Relaxed surfaces of ScVO4 (C2/m)

Miller indices refer to the conventional cell with roughly a = 10.2 Å, b = 9.2 Å, c = 7.0 Å, beta = 105.5°. A slab's termination, or an adsorbate's site, needn't be the most stable one. Unless it was free, the lattice is the bulk crystal's, which may come from another functional.

A (110) slab (32 O, 8 Sc and 8 V atoms), relaxed in r2SCAN+rVV10:
48
Lattice="6.8727 0 0 -1.3959 6.8172 0 0 0 26.8821" pbc="T T F"
O 5.191 0.238 7.622
O 4.049 2.984 7.839
O 2.066 4.73 7.808
O 2.358 0.665 7.907
O -0.064 2.401 7.998
O -0.683 5.285 7.974
Sc 4.174 5.111 8.101
Sc 1.937 2.629 8.234
V 5.275 1.772 8.343
V 0.836 5.87 8.424
O 5.023 1.567 10.003
O 4.236 5.224 10.063
O 1.079 5.841 10.098
O 1.73 2.825 10.19
V 4.568 5.158 11.712
V 1.507 2.417 11.806
Sc 4.839 1.604 12.02
O 2.74 1.194 12.091
O 0.021 1.721 12.055
O -0.783 5.697 12.116
Sc 1.219 5.917 12.088
O 4.399 3.566 12.229
O 3.384 6.263 12.502
O 1.498 3.934 12.689
O 4.61 1.605 14.193
O 1.327 6.093 14.38
O 1.709 1.973 14.653
O 6.086 3.818 14.827
O 3.368 4.345 14.792
Sc 3.493 6.439 14.795
O 5.495 6.659 14.766
Sc 1.268 3.935 14.862
V 4.6 3.122 15.076
V 1.54 0.381 15.17
O 4.377 2.714 16.692
O 1.871 0.315 16.819
O 3.633 6.515 16.784
O 1.084 3.972 16.879
V 0.832 3.767 18.539
V 3.875 6.486 18.459
Sc 4.17 2.91 18.648
Sc 1.933 0.428 18.781
O 6.79 0.254 18.908
O 6.171 3.138 18.884
O 2.058 2.555 19.043
O 3.749 4.874 18.975
O 4.042 0.809 19.074
O 0.916 5.301 19.26

A (010) slab (48 O, 12 Sc and 12 V atoms), relaxed in r2SCAN+rVV10:
72
Lattice="6.9586 0 0 2.7573 9.774 0 0 0 30.5604" pbc="T T F"
O 3.356 4.818 7.382
O 6.36 4.956 7.382
Sc 1.379 4.887 7.966
V 4.858 4.887 8.249
O 1.272 3.435 9.244
O 4.96 3.486 9.223
O 4.756 6.288 9.223
O 8.444 6.339 9.244
O 2.99 1.801 10.632
O 6.726 7.973 10.632
Sc 5.003 2.174 10.728
V 1.474 2.56 10.682
V 8.242 7.214 10.682
Sc 4.713 7.6 10.728
O 7.036 1.49 10.805
O 2.68 8.285 10.805
O 4.938 0.444 12.015
O 4.778 9.33 12.015
O 1.402 3.526 12.05
O 5.256 3.573 12.092
O 4.46 6.201 12.092
O 8.314 6.249 12.05
Sc 0 0 12.354
V 3.479 0 12.896
V 4.858 4.887 13.049
Sc 1.379 4.887 13.527
O 3.122 1.326 13.851
O 7.124 1.354 13.881
O 3.401 4.439 13.896
O 6.315 5.335 13.896
O 2.591 8.42 13.881
O 6.594 8.448 13.851
V 6.906 2.232 15.28
Sc 3.348 2.774 15.28
O 5.351 2.909 15.28
O 1.253 3.497 15.28
O 8.463 6.277 15.28
O 4.365 6.865 15.28
Sc 6.367 7 15.28
V 2.81 7.542 15.28
O 3.122 1.326 16.709
O 7.124 1.354 16.679
O 3.401 4.439 16.665
O 6.315 5.335 16.665
O 2.591 8.42 16.679
O 6.594 8.448 16.709
Sc 1.379 4.887 17.033
V 4.858 4.887 17.511
V 3.479 0 17.664
Sc 0 0 18.207
O 4.938 0.444 18.545
O 1.402 3.526 18.51
O 5.256 3.573 18.468
O 4.46 6.201 18.468
O 8.314 6.249 18.51
O 4.778 9.33 18.545
O 7.036 1.49 19.755
Sc 5.003 2.174 19.832
Sc 4.713 7.6 19.832
O 2.68 8.285 19.755
O 2.99 1.801 19.928
V 1.474 2.56 19.878
V 8.242 7.214 19.878
O 6.726 7.973 19.928
O 1.272 3.435 21.317
O 4.96 3.486 21.337
O 4.756 6.288 21.337
O 8.444 6.339 21.317
V 4.858 4.887 22.311
Sc 1.379 4.887 22.594
O 3.356 4.818 23.178
O 6.36 4.956 23.178

A (110) slab (48 O, 12 Sc and 12 V atoms), relaxed in r2SCAN+rVV10 with the first 28 atoms held:
72
Lattice="6.8727 0 0 -1.3959 6.8172 0 0 0 33.6054" pbc="T T F"
O 3.361 6.268 12.49
O 1.477 3.937 12.709
O 4.63 1.602 14.173
O 1.35 6.088 14.392
Sc 3.54 6.421 14.717
O 1.76 1.969 14.794
O 3.408 4.332 14.789
O -1.338 6.646 14.845
O -0.753 3.769 14.882
Sc 1.297 3.922 14.852
V 4.616 3.089 15.124
V 1.59 0.358 15.258
O 4.368 2.667 16.718
O 3.524 6.6 16.72
O 1.953 0.217 16.885
O 1.109 4.15 16.887
V 3.887 6.46 18.347
V 0.861 3.728 18.482
O 6.23 3.048 18.724
O 6.814 0.171 18.761
O 2.069 2.485 18.817
Sc 4.179 2.895 18.753
O 3.716 4.848 18.811
Sc 1.937 0.397 18.889
O 4.127 0.729 19.214
O 0.847 5.215 19.432
O 3.999 2.88 20.897
O 2.116 0.549 21.115
O 5.202 0.267 7.59
O 4.055 3.012 7.828
O 2.072 4.759 7.832
O 2.375 0.688 7.949
O -0.058 2.423 8.006
O -0.673 5.312 7.963
Sc 4.183 5.142 8.077
Sc 1.943 2.654 8.24
V 5.277 1.793 8.332
V 0.836 5.89 8.45
O 5.01 1.569 9.987
O 4.259 5.292 10.035
O 1.047 5.843 10.13
O 1.731 2.849 10.194
V 4.547 5.17 11.686
V 1.493 2.431 11.804
Sc 4.818 1.618 12.011
O 0.005 1.734 12.046
O 2.711 1.206 12.114
Sc 1.183 5.93 12.126
O 4.344 3.571 12.152
O -0.814 5.684 12.157
O 6.291 1.133 21.448
Sc 4.294 0.887 21.479
O 1.132 3.247 21.453
O 2.765 5.611 21.492
O 5.472 5.083 21.559
Sc 0.658 5.2 21.594
V 3.984 4.387 21.802
V 0.93 1.647 21.919
O 3.745 3.968 23.411
O 4.43 0.974 23.475
O 1.218 1.525 23.571
O 0.467 5.248 23.618
V 4.64 0.928 25.155
V 0.2 5.025 25.274
Sc 3.534 4.163 25.365
Sc 1.294 1.676 25.528
O 6.149 1.505 25.643
O 5.534 4.394 25.6
O 3.102 6.129 25.656
O 3.405 2.058 25.773
O 1.422 3.805 25.777
O 0.275 6.55 26.015
